Relaxed surfaces of Th5Ag2Sb (I4/mcm)

Miller indices refer to the conventional cell with roughly a = 8.1 Å, c = 14.0 Å. A slab's termination, or an adsorbate's site, needn't be the most stable one. Unless it was free, the lattice is the bulk crystal's, which may come from another functional.

A (001) slab (8 Ag, 4 Sb and 20 Th atoms), relaxed in r2SCAN+rVV10 with the first 12 atoms held:
32
Lattice="7.8569 0 0 0 7.8569 0 0 0 28.069" pbc="T T F"
Th 0 0 12.898
Ag 2.922 1.007 12.898
Ag 6.85 2.922 12.898
Th 3.928 3.928 12.898
Ag 1.007 4.935 12.898
Ag 4.935 6.85 12.898
Th 5.155 1.226 15.171
Th 1.226 2.702 15.171
Th 6.631 5.155 15.171
Th 2.702 6.631 15.171
Sb 0 0 16.578
Sb 3.928 3.928 16.578
Th 2.763 1.165 7.88
Th 6.691 2.763 7.88
Th 1.165 5.094 7.88
Th 5.094 6.691 7.88
Sb 0 0 9.288
Sb 3.928 3.928 9.288
Th 5.147 1.219 10.593
Th 1.219 2.71 10.593
Th 6.638 5.147 10.593
Th 2.71 6.638 10.593
Th 2.689 1.239 17.999
Th 6.618 2.689 17.999
Th 1.239 5.167 17.999
Th 5.167 6.618 17.999
Th 0 0 19.952
Th 3.928 3.928 19.952
Ag 4.924 0.996 20.281
Ag 0.996 2.933 20.281
Ag 6.861 4.924 20.281
Ag 2.933 6.861 20.281

A (102) slab (16 Ag, 8 Sb and 40 Th atoms), relaxed in r2SCAN+rVV10 with the first 32 atoms held:
64
Lattice="7.8569 0 0 0 21.533 0 0 0 25.3188" pbc="T T F"
Th 6.631 10.483 10.496
Th 1.226 21.25 10.496
Ag 1.007 2.901 10.628
Ag 6.85 13.667 10.628
Th 2.702 5.692 11.128
Th 5.155 16.459 11.128
Th 3.928 2.166 11.316
Sb 0 7.549 11.316
Th 3.928 12.933 11.316
Sb 0 18.316 11.316
Th 2.702 9.406 11.505
Th 5.155 20.173 11.505
Ag 6.85 1.431 12.005
Ag 1.007 12.198 12.005
Th 6.631 4.615 12.137
Th 1.226 15.382 12.137
Th 5.155 7.617 13.182
Th 2.702 18.383 13.182
Ag 2.922 0.034 13.314
Ag 4.935 10.8 13.314
Th 1.226 2.825 13.814
Th 6.631 13.592 13.814
Sb 3.928 4.682 14.002
Th 0 10.066 14.002
Sb 3.928 15.449 14.002
Th 0 20.832 14.002
Th 1.226 6.539 14.191
Th 6.631 17.306 14.191
Ag 2.922 9.331 14.691
Ag 4.935 20.097 14.691
Th 5.155 1.748 14.823
Th 2.702 12.515 14.823
Ag 2.817 5.806 7.956
Ag 5.04 16.573 7.956
Th 2.545 2.575 8.101
Th 5.312 13.342 8.101
Th 1.074 8.537 8.544
Th 6.783 19.303 8.544
Sb 3.888 10.55 8.695
Sb 3.969 21.316 8.695
Th 7.792 5.264 8.764
Th 0.065 16.031 8.764
Th 6.585 1.618 8.98
Th 1.272 12.385 8.98
Ag 4.898 4.292 9.1
Ag 2.959 15.058 9.1
Th 5.15 7.487 9.472
Th 2.707 18.253 9.472
Th 6.635 4.745 15.847
Th 1.222 15.512 15.847
Ag 6.888 7.94 16.218
Ag 0.969 18.706 16.218
Th 5.201 10.614 16.339
Th 2.656 21.38 16.339
Sb 0.041 1.682 16.624
Th 3.994 6.967 16.555
Sb 7.816 12.448 16.624
Th 3.863 17.734 16.555
Th 2.855 3.695 16.774
Th 5.002 14.461 16.774
Th 1.384 9.656 17.218
Th 6.473 20.423 17.218
Ag 1.111 6.426 17.363
Ag 6.746 17.192 17.363

A (114) slab (16 Ag, 8 Sb and 40 Th atoms), relaxed in r2SCAN+rVV10 with the first 27 atoms held:
64
Lattice="11.1114 0 0 5.5557 13.3285 0 0 0 27.6777" pbc="T T F"
Ag 13.889 9.826 11.665
Th 2.778 0.385 11.816
Th 6.599 5.126 12.052
Th 10.068 5.126 12.052
Sb 5.556 2.033 12.412
Sb 11.111 2.033 12.412
Th 5.556 8.697 12.412
Th 11.111 8.697 12.412
Th 12.155 12.268 12.773
Th 15.623 12.268 12.773
Th 2.778 3.68 13.009
Ag 8.334 7.568 13.16
Th 8.334 10.823 13.731
Ag 4.202 6.381 13.947
Ag 12.465 6.381 13.947
Th 8.334 1.94 14.162
Ag 8.334 5.194 14.733
Th 13.889 9.082 14.884
Th 1.044 0.494 15.12
Th 4.512 0.494 15.12
Th 5.556 4.065 15.481
Th 11.111 4.065 15.481
Sb 5.556 10.73 15.481
Sb 11.111 10.73 15.481
Th 6.599 7.637 15.842
Th 10.068 7.637 15.842
Th 13.889 12.377 16.078
Ag 6.905 2.513 7.804
Ag 9.762 2.513 7.804
Th 8.334 11.327 8.323
Ag 2.778 1.136 8.576
Th 8.334 5.089 8.907
Th 4.842 9.904 9.156
Th 11.825 9.904 9.156
Th 5.552 0.129 9.363
Th 11.115 0.129 9.363
Sb 5.538 6.776 9.408
Sb 11.129 6.776 9.408
Th 4.529 3.566 9.738
Th 12.138 3.566 9.738
Ag 13.889 12.182 9.941
Th 8.334 8.326 10.013
Th 8.334 2.161 10.595
Th 2.778 6.564 11.045
Ag 6.922 11.089 10.984
Ag 9.745 11.089 10.984
Ag 2.778 2.941 16.434
Ag 6.911 1.629 16.921
Ag 9.756 1.629 16.921
Th 2.778 6.195 16.862
Th 8.334 10.563 17.226
Th 8.334 4.42 17.887
Ag 2.778 0.541 18.008
Th 4.527 9.147 18.126
Th 12.14 9.147 18.126
Sb 5.56 5.955 18.493
Sb 11.107 5.955 18.493
Th 5.628 12.52 18.54
Th 11.039 12.52 18.54
Th 4.898 2.785 18.765
Th 11.769 2.785 18.765
Th 8.334 7.785 18.914
Ag 13.889 11.554 19.257
Th 8.334 1.293 19.558

A (103) slab (12 Ag, 6 Sb and 30 Th atoms), relaxed in r2SCAN+rVV10 with the first 19 atoms held:
48
Lattice="7.8569 0 0 -3.9285 13.8954 0 0 0 28.5825" pbc="T T F"
Th 5.155 5.555 11.972
Sb 3.928 2.517 12.21
Th 1.226 13.375 12.448
Ag 4.935 8.653 12.717
Th 1.226 4.303 12.754
Th 0 7.799 13.251
Th -1.226 11.295 13.747
Ag 2.922 6.945 13.784
Th 6.631 2.223 14.053
Sb 3.928 13.081 14.291
Th 2.702 10.043 14.529
Th 2.702 0.971 14.835
Ag -1.007 5.321 14.798
Th 3.928 4.467 15.332
Th 5.155 7.963 15.828
Ag 1.007 3.613 15.865
Th 1.226 12.786 16.134
Sb 0 9.749 16.372
Th 1.226 6.711 16.61
Th -2.513 12.384 8.226
Sb 3.793 9.64 8.295
Ag 1.002 1.627 8.548
Th 1.156 11.304 8.811
Th 3.955 0.996 9.132
Ag 2.87 13.754 9.417
Th 2.919 4.077 9.659
Th -1.486 8.824 9.941
Sb 0.053 5.99 10.234
Th 6.582 2.911 10.373
Th 2.666 7.766 10.661
Ag -1.036 12.073 10.718
Th 3.819 11.265 11.297
Th 1.19 0.788 11.585
Ag 0.892 10.217 11.643
Ag 4.763 2.08 16.919
Th -2.773 11.451 17.055
Th -0.229 0.992 17.329
Ag 2.885 0.188 17.756
Th 6.584 4.483 17.818
Th 2.631 9.345 18.232
Sb 3.966 6.236 18.353
Th 2.361 3.375 18.667
Th -1.079 8.229 18.911
Ag 2.823 12.432 19.233
Th -0.06 11.407 19.478
Th 5.016 1.013 19.729
Ag -2.983 10.678 20.101
Th 1.499 -0.001 20.232
